Relaxed crystal structures

NiF2 (Pbcn), relaxed in r2SCAN+rVV10:
{"group": "Pbcn", "cell": {"a": 4.509, "b": 5.605, "c": 5.094}, "sites": [["Ni", "4c", 0, 0.145, 0.25], ["F", "8d", 0.2628, 0.3837, 0.4189]]}

CoF2 (Pbcn), relaxed in r2SCAN+rVV10:
{"group": "Pbcn", "cell": {"a": 4.475, "b": 5.73, "c": 5.276}, "sites": [["Co", "4c", 0, 0.1435, 0.25], ["F", "8d", 0.2662, 0.38, 0.4172]]}
